Relaxed structures: I4/mcm CuAl2(110) on Pm-3m VIr3(111)

4 cells of CuAl2(110) on 3 of VIr3(111), with [1-11] along [1-21]; the film is strained by −2.9% and −4.9% in the plane and +3.2% along its normal. The learned potential PET-MAD placed the film on the substrate, for up to three pairs of terminations. DFT then relaxed up to 6 Å on each side of the interface, with the rest of the substrate held and the rest of the film rigid, and the same atoms of each slab alone.

The interface (48 Al, 24 Cu, 54 Ir and 18 V atoms), relaxed in r2SCAN+rVV10:
144
Lattice="0 9.3072 0 -8.0603 -4.6536 0 0 0 38.4" pbc="T T F"
Ir -8.058 -3.068 7.146
Ir -6.745 -0.794 7.145
Ir -4 -0.795 7.147
Ir -5.371 1.585 7.146
Ir -6.687 3.859 7.147
Ir -4.058 3.86 7.145
Ir -1.313 3.859 7.147
Ir -2.685 6.239 7.146
Ir -1.371 8.514 7.145
V -8.059 1.549 7.205
V -2.686 1.549 7.205
V -5.372 6.202 7.205
V -2.69 -1.55 9.185
V -5.376 3.103 9.185
V -0.003 3.103 9.185
Ir -6.722 -3.88 9.28
Ir -5.374 -1.546 9.279
Ir -6.714 0.774 9.277
Ir -4.036 0.774 9.28
Ir -1.341 0.774 9.277
Ir -2.687 3.108 9.279
Ir -4.027 5.427 9.277
Ir -1.349 5.428 9.28
Ir 0 7.762 9.279
Ir -6.715 -2.33 11.475
Ir -4.034 -2.327 11.474
Ir -8.059 0.005 11.474
V -5.369 -0.001 11.528
Ir -2.686 0.005 11.474
Ir -6.72 2.327 11.474
Ir -4.029 2.324 11.475
Ir -1.347 2.327 11.474
V -8.055 4.653 11.528
Ir -5.373 4.659 11.474
V -2.682 4.653 11.528
Ir -1.342 6.977 11.475
V -5.376 -3.103 13.583
V -2.69 1.553 13.579
V -0.003 6.21 13.581
Ir -6.719 -0.777 13.683
Ir -4.03 -0.779 13.672
Ir -1.346 -0.772 13.671
Ir -5.377 1.552 13.67
Ir 0 1.554 13.682
Ir -6.716 3.878 13.677
Ir -4.029 3.875 13.67
Ir -1.339 3.879 13.686
Ir -2.689 6.204 13.673
Ir -4.032 0.781 15.841
Ir -0.013 7.753 15.85
Ir -6.722 -3.878 15.876
Ir -5.38 -1.545 15.867
V -2.689 -1.544 15.941
Ir -6.718 0.78 15.871
Ir -1.343 0.777 15.875
V -5.378 3.107 15.939
Ir -2.69 3.11 15.873
V -0.011 3.102 15.921
Ir -4.041 5.428 15.853
Ir -1.353 5.438 15.877
V -5.354 0.021 17.921
V -2.728 4.675 17.909
V -0.009 9.276 17.907
Ir -4.044 -2.329 18.05
Ir -6.746 -2.322 18.07
Ir -2.723 0.004 18.062
Ir -6.738 2.334 18.062
Ir -4.051 2.313 18.052
Ir -1.345 2.337 18.108
Ir -0.016 4.638 18.067
Ir -5.362 4.664 18.119
Ir -1.336 7 18.126
Al -2.739 -1.567 20.026
Al -5.401 -1.543 20.046
Al -6.723 0.742 20.046
Al -1.375 0.74 20.047
Al -5.401 3.07 20.024
Al -2.737 3.091 20.048
Al -6.772 5.395 20.051
Al -1.4 5.396 20.052
Al -0.044 3.074 20.419
Al -4.091 0.735 20.741
Al -4.084 5.386 20.715
Al -0.058 7.723 20.683
Cu -6.089 -2.744 22.081
Cu -4.074 -1.578 22.102
Cu -2.041 -0.444 22.104
Cu -0.06 0.792 22.099
Cu -6.089 1.915 22.105
Cu -4.088 3.108 22.098
Cu -2.021 4.197 22.109
Cu -0.045 5.412 22.075
Al -6.118 -0.431 22.872
Al -2.113 1.878 22.863
Al -6.123 4.237 22.863
Al -2.079 6.532 22.867
Al -7.424 -2.681 24.246
Al -3.398 -0.358 24.243
Al -7.427 1.972 24.245
Al -3.385 4.293 24.243
Al -4.692 1.918 24.251
Al -0.655 4.25 24.259
Al -4.695 6.565 24.254
Al -0.66 8.905 24.256
Al -6.042 -0.361 25.575
Al -2.012 1.966 25.575
Al -6.042 4.293 25.575
Al -2.012 6.619 25.575
Cu -8.057 -3.851 26.421
Cu -6.042 -2.687 26.421
Cu -4.027 -1.524 26.421
Cu -2.011 -0.36 26.421
Cu -8.057 0.803 26.421
Cu -6.042 1.966 26.421
Cu -4.027 3.13 26.421
Cu -2.011 4.293 26.421
Al -8.056 -1.523 27.255
Al -4.026 0.804 27.255
Al -8.056 3.13 27.255
Al -4.026 5.457 27.255
Al -6.708 -3.865 28.587
Al -5.381 -1.51 28.588
Al -2.678 -1.539 28.587
Al -6.708 0.788 28.587
Al -1.351 0.817 28.588
Al -5.381 3.143 28.588
Al -2.678 3.115 28.587
Al -1.351 5.47 28.588
Al -4.033 0.798 29.946
Al -0.003 3.125 29.946
Al -4.033 5.452 29.946
Al -0.003 7.779 29.946
Cu -4.032 -1.528 30.748
Cu -0.002 0.798 30.748
Cu -4.032 3.125 30.748
Cu -0.002 5.452 30.748
Cu -6.047 -2.691 30.75
Cu -2.017 -0.365 30.75
Cu -6.047 1.962 30.75
Cu -2.017 4.289 30.75
Al -6.047 -0.364 31.318
Al -2.017 1.963 31.318
Al -6.047 4.289 31.318
Al -2.017 6.616 31.318

The strained slab of I4/mcm CuAl2(110) alone (48 Al and 24 Cu atoms), relaxed in r2SCAN+rVV10:
72
Lattice="0 9.3072 0 -8.0603 -4.6536 0 0 0 25.6" pbc="T T F"
Al -5.466 -1.585 7.086
Al -6.789 0.714 7.086
Al -1.436 0.741 7.086
Al -2.759 3.04 7.086
Al -5.466 3.068 7.086
Al -6.789 5.368 7.086
Al -1.436 5.395 7.086
Al -2.759 7.694 7.086
Al -4.113 0.728 8.267
Al -0.082 3.055 8.267
Al -4.113 5.381 8.268
Al -0.083 7.708 8.267
Cu -6.128 -2.762 9.291
Cu -4.113 -1.599 9.281
Cu -2.098 -0.436 9.291
Cu -0.083 0.728 9.281
Cu -6.128 1.891 9.291
Cu -4.113 3.055 9.282
Cu -2.097 4.218 9.29
Cu -0.083 5.382 9.282
Al -6.128 -0.435 10.043
Al -2.098 1.891 10.043
Al -6.128 4.218 10.043
Al -2.098 6.545 10.043
Al -4.759 1.859 11.45
Al -0.728 4.186 11.45
Al -4.758 6.513 11.45
Al -0.729 8.839 11.45
Al -7.493 -2.732 11.451
Al -3.463 -0.405 11.451
Al -7.493 1.921 11.451
Al -3.463 4.248 11.451
Al -6.124 -0.438 12.769
Al -2.094 1.889 12.769
Al -6.124 4.216 12.769
Al -2.094 6.543 12.769
Cu -6.124 -2.764 13.615
Cu -4.109 -1.6 13.615
Cu -2.094 -0.437 13.615
Cu -0.079 0.727 13.615
Cu -6.124 1.89 13.615
Cu -4.109 3.053 13.615
Cu -2.094 4.217 13.615
Cu -0.079 5.38 13.615
Al -4.109 0.727 14.45
Al -0.079 3.054 14.45
Al -4.109 5.381 14.45
Al -0.079 7.708 14.45
Al -5.463 -1.587 15.782
Al -6.79 0.712 15.781
Al -1.433 0.74 15.782
Al -2.76 3.038 15.781
Al -5.463 3.067 15.782
Al -6.79 5.365 15.781
Al -1.433 5.394 15.782
Al -2.76 7.692 15.781
Al -4.115 0.722 17.14
Al -0.085 3.049 17.14
Al -4.115 5.375 17.14
Al -0.085 7.702 17.14
Cu -6.129 -2.768 17.944
Cu -4.114 -1.605 17.942
Cu -2.099 -0.441 17.944
Cu -0.084 0.722 17.942
Cu -6.129 1.886 17.944
Cu -4.114 3.049 17.942
Cu -2.099 4.212 17.944
Cu -0.084 5.375 17.942
Al -6.129 -0.441 18.512
Al -2.099 1.886 18.512
Al -6.129 4.213 18.512
Al -2.099 6.54 18.512

The interface (48 Al, 24 Cu, 54 Ir and 18 V atoms), relaxed in r2SCAN+rVV10:
144
Lattice="0 9.3072 0 -8.0603 -4.6536 0 0 0 38.4" pbc="T T F"
Ir -8.058 -3.068 7.166
Ir -6.745 -0.794 7.166
Ir -4 -0.795 7.168
V -8.059 1.549 7.226
V -2.686 1.549 7.226
Ir -5.371 1.585 7.166
Ir -6.687 3.859 7.168
Ir -4.058 3.86 7.166
Ir -1.313 3.859 7.168
V -5.372 6.202 7.226
Ir -2.685 6.239 7.166
Ir -1.371 8.514 7.166
V -2.69 -1.55 9.206
V -5.376 3.103 9.206
V -0.003 3.103 9.206
Ir -6.722 -3.88 9.301
Ir -5.374 -1.546 9.3
Ir -6.714 0.774 9.298
Ir -4.036 0.774 9.301
Ir -1.341 0.774 9.298
Ir -2.687 3.108 9.3
Ir -4.027 5.427 9.298
Ir -1.349 5.428 9.301
Ir 0 7.762 9.3
Ir -6.715 -2.33 11.496
Ir -4.034 -2.327 11.495
Ir -8.059 0.005 11.495
V -5.369 -0.001 11.549
Ir -2.686 0.005 11.495
Ir -6.72 2.327 11.495
Ir -4.029 2.324 11.496
Ir -1.347 2.327 11.495
V -8.055 4.653 11.549
Ir -5.373 4.659 11.495
V -2.682 4.653 11.549
Ir -1.342 6.977 11.496
V -5.373 -3.098 13.596
V -2.685 1.556 13.594
V 0 6.206 13.596
Ir -8.048 -3.103 13.69
Ir -6.719 -0.777 13.699
Ir -4.023 -0.776 13.708
Ir -1.343 -0.765 13.692
Ir -5.372 1.56 13.703
Ir -6.721 3.868 13.708
Ir -4.024 3.872 13.695
Ir -1.337 3.894 13.689
Ir -2.698 6.207 13.706
Ir -5.389 -1.553 15.873
Ir -6.731 0.773 15.867
Ir -4.029 0.782 15.893
Ir -1.353 0.788 15.868
V -5.394 3.128 15.931
Ir -2.677 3.092 15.871
Ir -6.709 5.421 15.882
Ir -4.045 5.423 15.913
Ir -1.349 5.451 15.888
V -2.684 7.737 15.933
Ir -0.022 7.75 15.922
V -0.02 3.1 15.987
V -0.041 0.103 17.881
V -2.631 4.575 17.881
Ir -6.682 -2.333 18.014
Ir -4.005 -2.267 18
Ir -8.046 0.04 18.015
Ir -2.648 -0.016 17.999
Ir -6.655 2.328 18
Ir -4.027 2.383 17.998
V -5.373 0.009 18.089
Ir -1.318 2.351 18.732
Ir -5.336 4.677 18.699
Ir -1.306 7.007 18.665
Al -7.37 -1.148 20.038
Al -3.341 1.179 20.022
Al -7.363 3.491 20.017
Al -3.344 5.848 20.019
Cu -7.357 -3.495 20.323
Cu -3.353 -1.131 20.334
Cu -1.315 -0.004 20.321
Cu -5.347 2.317 20.332
Cu -3.35 3.522 20.326
Cu -1.335 4.692 20.316
Cu -5.363 -2.288 20.372
Cu -7.356 1.161 20.377
Al -1.328 2.34 21.347
Al -5.351 0.017 21.373
Al -5.353 4.669 21.35
Al -1.322 6.996 21.35
Al -6.722 -2.299 22.569
Al -8.037 -0.013 22.57
Al -2.687 0.03 22.558
Al -6.707 2.346 22.56
Al -4.003 2.323 22.559
Al -8.042 4.656 22.552
Al -2.677 4.673 22.552
Al -4.012 6.984 22.559
Al -5.374 0.002 23.976
Al -1.334 2.336 23.967
Al -5.371 4.656 23.975
Al -1.34 6.984 23.965
Cu -7.385 -3.485 24.736
Cu -5.365 -2.33 24.749
Cu -3.354 -1.157 24.73
Cu -1.337 0.002 24.745
Cu -7.385 1.172 24.739
Cu -5.369 2.334 24.742
Cu -3.351 3.494 24.734
Cu -1.338 4.662 24.749
Al -7.385 -1.16 25.604
Al -3.355 1.167 25.604
Al -7.385 3.493 25.604
Al -3.355 5.82 25.604
Al -4.719 -1.133 26.921
Al -6.031 1.142 26.923
Al -0.689 1.194 26.921
Al -4.719 3.521 26.921
Al -2.001 3.469 26.923
Al -6.031 5.795 26.923
Al -0.689 5.847 26.921
Al -2.001 8.122 26.923
Al -7.395 -1.159 28.295
Al -3.365 1.168 28.295
Al -7.395 3.494 28.295
Al -3.365 5.821 28.295
Cu -7.393 -3.486 29.078
Cu -5.378 -2.322 29.079
Cu -3.363 -1.159 29.078
Cu -1.348 0.005 29.079
Cu -7.393 1.168 29.078
Cu -5.378 2.332 29.079
Cu -3.363 3.495 29.078
Cu -1.348 4.659 29.079
Al -5.38 0.003 30.087
Al -1.35 2.33 30.087
Al -5.38 4.657 30.087
Al -1.35 6.984 30.087
Al -6.724 -2.321 31.284
Al -4.033 -2.328 31.284
Al -2.694 0.006 31.284
Al -0.002 -0.001 31.284
Al -6.724 2.333 31.284
Al -4.033 2.326 31.284
Al -2.694 4.66 31.284
Al -0.002 4.653 31.284

The strained slab of I4/mcm CuAl2(110) alone (48 Al and 24 Cu atoms), relaxed in r2SCAN+rVV10:
72
Lattice="0 9.3072 0 -8.0603 -4.6536 0 0 0 25.6" pbc="T T F"
Al -7.365 -1.159 7.013
Al -3.334 1.168 7.014
Al -7.365 3.495 7.014
Al -3.335 5.822 7.013
Cu -7.365 -3.486 7.625
Cu -5.35 -2.322 7.636
Cu -3.335 -1.159 7.623
Cu -1.32 0.004 7.637
Cu -7.365 1.168 7.624
Cu -5.35 2.331 7.637
Cu -3.335 3.495 7.624
Cu -1.32 4.658 7.636
Al -5.35 0.004 8.456
Al -1.32 2.332 8.456
Al -5.35 4.658 8.456
Al -1.32 6.985 8.456
Al -6.705 -2.301 9.795
Al -8.022 -0.016 9.795
Al -2.675 0.025 9.795
Al -3.992 2.311 9.795
Al -6.705 2.352 9.795
Al -8.022 4.638 9.796
Al -2.675 4.679 9.795
Al -3.992 6.965 9.795
Al -5.347 0.005 11.127
Al -1.317 2.332 11.128
Al -5.347 4.659 11.128
Al -1.317 6.986 11.128
Cu -7.363 -3.485 11.979
Cu -5.347 -2.322 11.988
Cu -3.333 -1.158 11.979
Cu -1.317 0.005 11.988
Cu -7.363 1.169 11.979
Cu -5.347 2.332 11.988
Cu -3.333 3.496 11.979
Cu -1.317 4.659 11.988
Al -7.361 -1.158 12.832
Al -3.331 1.169 12.832
Al -7.361 3.496 12.832
Al -3.331 5.823 12.832
Al -4.695 -1.131 14.149
Al -0.665 1.196 14.149
Al -4.695 3.523 14.149
Al -0.665 5.85 14.149
Al -6.007 1.144 14.151
Al -1.977 3.471 14.151
Al -6.007 5.798 14.151
Al -1.977 8.125 14.151
Al -7.371 -1.157 15.523
Al -3.341 1.17 15.523
Al -7.371 3.497 15.523
Al -3.341 5.824 15.523
Cu -7.369 -3.483 16.305
Cu -5.354 -2.319 16.307
Cu -3.339 -1.156 16.305
Cu -1.324 0.008 16.307
Cu -7.369 1.171 16.305
Cu -5.354 2.334 16.307
Cu -3.339 3.497 16.305
Cu -1.324 4.661 16.307
Al -5.356 0.006 17.315
Al -1.325 2.332 17.315
Al -5.356 4.659 17.315
Al -1.325 6.986 17.315
Al -6.7 -2.318 18.512
Al -8.039 0.002 18.512
Al -2.67 0.008 18.512
Al -6.7 2.335 18.512
Al -4.009 2.328 18.512
Al -8.039 4.655 18.512
Al -2.67 4.662 18.512
Al -4.009 6.982 18.512
